Relaxed crystal structures

HeHf16 (P3m1), no spin, relaxed in r2SCAN:
{"group": "P3m1", "cell": {"a": 6.407, "c": 10.272}, "sites": [["Hf", "1a", 0, 0, 0.987], ["Hf", "3d", 0.4988, 0.5012, 0.0135], ["Hf", "1c", "2/3", "1/3", 0.2705], ["Hf", "3d", 0.1765, 0.8235, 0.2729], ["Hf", "1a", 0, 0, 0.5057], ["Hf", "3d", 0.5014, 0.4986, 0.5167], ["Hf", "1c", "2/3", "1/3", 0.7694], ["Hf", "3d", 0.1689, 0.8311, 0.7619], ["He", "1a", 0, 0, 0.1794]]}
